Relaxed crystal structures

ZnNiO2 (I41/amd), relaxed in r2SCAN:
{"group": "I4_1/amd", "origin": 1, "cell": {"a": 4.208, "c": 8.464}, "sites": [["Ni", "4a", 0, 0, 0], ["Zn", "4b", 0, 0, 0.5], ["O", "8e", 0, 0, 0.2459]]}

HfTiO2 (P-6), relaxed in r2SCAN:
{"group": "P-6", "cell": {"a": 5.109, "c": 6.099}, "sites": [["Ti", "2g", 0, 0, 0.2471], ["Hf", "1c", "1/3", "2/3", 0], ["Hf", "1e", "2/3", "1/3", 0], ["Hf", "1d", "1/3", "2/3", 0.5], ["Ti", "1f", "2/3", "1/3", 0.5], ["O", "6l", 0.3953, 0.0017, 0.2541]]}

MgHfO2 (P63/mmc), relaxed in r2SCAN:
{"group": "P6_3/mmc", "cell": {"a": 3.001, "c": 10.85}, "sites": [["Mg", "2a", 0, 0, 0], ["Hf", "2d", "1/3", "2/3", 0.75], ["O", "4f", "1/3", "2/3", 0.1081]]}
